Relaxed structures: I4/mmm In(101) on P-3m1 Sc2C(0001)

7 cells of In(101) on 7 of Sc2C(0001), with [12-1] along [5-4-10]; the film is strained by +0.5% and −0.2% in the plane and −0.1% along its normal. The learned potential PET-MAD placed the film on the substrate, for up to three pairs of terminations. DFT then relaxed up to 6 Å on each side of the interface, with the rest of the substrate held and the rest of the film rigid, and the same atoms of each slab alone.

The interface (C21In35Sc42), relaxed in r2SCAN+rVV10:
98
Lattice="-1.6611 8.6314 0 -6.6444 -5.7543 0 0 0 40.32" pbc="T T F"
Sc -6.63 -1.926 6.905
Sc -3.307 -1.926 6.905
Sc -4.968 0.951 6.905
Sc -1.646 0.951 6.905
Sc -6.63 3.828 6.905
Sc -3.307 3.828 6.905
Sc -1.646 6.706 6.905
C -4.97 -2.884 8.069
C -6.631 -0.007 8.069
C -3.309 -0.007 8.069
C -8.292 2.87 8.069
C -4.97 2.87 8.069
C -1.648 2.87 8.069
C -3.309 5.747 8.069
Sc -6.629 -3.843 9.338
Sc -4.968 -0.966 9.338
Sc -1.645 -0.965 9.338
Sc -6.629 1.912 9.338
Sc -3.306 1.912 9.338
Sc -4.968 4.789 9.338
Sc -1.645 4.789 9.338
Sc -6.644 -1.918 12.359
Sc -3.322 -1.918 12.359
Sc -4.983 0.959 12.359
Sc -1.661 0.959 12.359
Sc -6.644 3.836 12.359
Sc -3.322 3.836 12.359
Sc -1.661 6.713 12.359
C -4.983 -2.877 13.594
C -6.644 0 13.594
C -3.322 0 13.594
C 0 0 13.594
C -4.983 2.877 13.594
C -1.661 2.877 13.594
C -3.322 5.754 13.594
Sc -6.644 -3.836 14.829
Sc -4.983 -0.959 14.829
Sc -1.661 -0.959 14.829
Sc -6.644 1.918 14.829
Sc -3.322 1.918 14.829
Sc -4.983 4.795 14.829
Sc -1.661 4.795 14.829
Sc -8.197 2.945 17.847
Sc -1.554 2.944 17.846
Sc -3.222 5.819 17.848
Sc -4.877 -2.807 17.857
Sc -6.535 0.069 17.85
Sc -3.218 0.068 17.85
Sc -4.88 2.947 17.854
C -6.529 -3.766 19.097
C -4.867 -0.887 19.107
C -1.551 -0.89 19.084
C -6.529 1.99 19.094
C -3.21 1.99 19.099
C -4.873 4.866 19.101
C -1.547 4.863 19.086
Sc -6.532 -1.84 20.293
Sc -3.196 -1.841 20.302
Sc -4.868 1.034 20.3
Sc -1.542 1.029 20.283
Sc -6.529 3.914 20.304
Sc -3.201 3.907 20.29
Sc -1.549 6.787 20.282
In -6.562 0.086 22.795
In -3.141 0.093 22.842
In -8.188 2.915 22.79
In -1.488 2.908 22.806
In -4.845 2.969 22.834
In -3.147 5.802 22.791
In -4.898 -2.746 22.861
In -3.637 1.776 25.432
In -6.295 3.824 25.403
In -4.018 -1.49 25.458
In -1.018 -0.362 25.496
In -7.158 -2.752 25.564
In -6.69 0.51 25.634
In -3.149 4.959 25.569
In -6.518 -4.761 28.157
In -6.044 -1.472 28.157
In -2.959 -0.24 28.157
In -5.569 1.816 28.157
In -2.484 3.049 28.157
In -5.095 5.104 28.157
In -2.01 6.337 28.157
In -5.344 -3.281 30.783
In -4.87 0.007 30.783
In -1.785 1.24 30.783
In -7.48 2.062 30.783
In -4.395 3.295 30.783
In -1.31 4.528 30.783
In -3.921 6.584 30.783
In -4.169 -1.785 33.486
In -1.084 -0.552 33.486
In -6.779 0.27 33.486
In -3.694 1.503 33.486
In -0.609 2.736 33.486
In -6.305 3.558 33.486
In -3.22 4.791 33.486

The strained slab of I4/mmm In(101) alone (In35), relaxed in r2SCAN+rVV10:
35
Lattice="-1.6611 8.6314 0 -6.6444 -5.7543 0 0 0 24" pbc="T T F"
In -4.98 -2.749 6.685
In -1.892 -1.515 6.684
In -7.587 -0.694 6.684
In -4.5 0.541 6.683
In -1.419 1.772 6.684
In -7.111 2.594 6.685
In -4.029 3.832 6.685
In -6.966 -2.632 9.353
In -3.88 -1.399 9.351
In -0.795 -0.166 9.352
In -6.489 0.656 9.352
In -3.406 1.89 9.352
In -6.016 3.944 9.353
In -2.93 5.178 9.353
In -6.318 -4.47 11.987
In -5.843 -1.181 11.987
In -2.758 0.052 11.987
In -5.369 2.107 11.987
In -2.284 3.34 11.987
In -4.894 5.395 11.987
In -1.809 6.628 11.987
In -5.144 -2.99 14.613
In -2.059 -1.757 14.613
In -4.669 0.298 14.613
In -1.584 1.531 14.613
In -7.28 2.354 14.613
In -4.195 3.587 14.613
In -1.11 4.82 14.613
In -7.053 -2.727 17.315
In -3.969 -1.494 17.315
In -0.884 -0.261 17.315
In -6.579 0.561 17.315
In -3.494 1.794 17.315
In -6.104 3.849 17.315
In -3.019 5.082 17.315
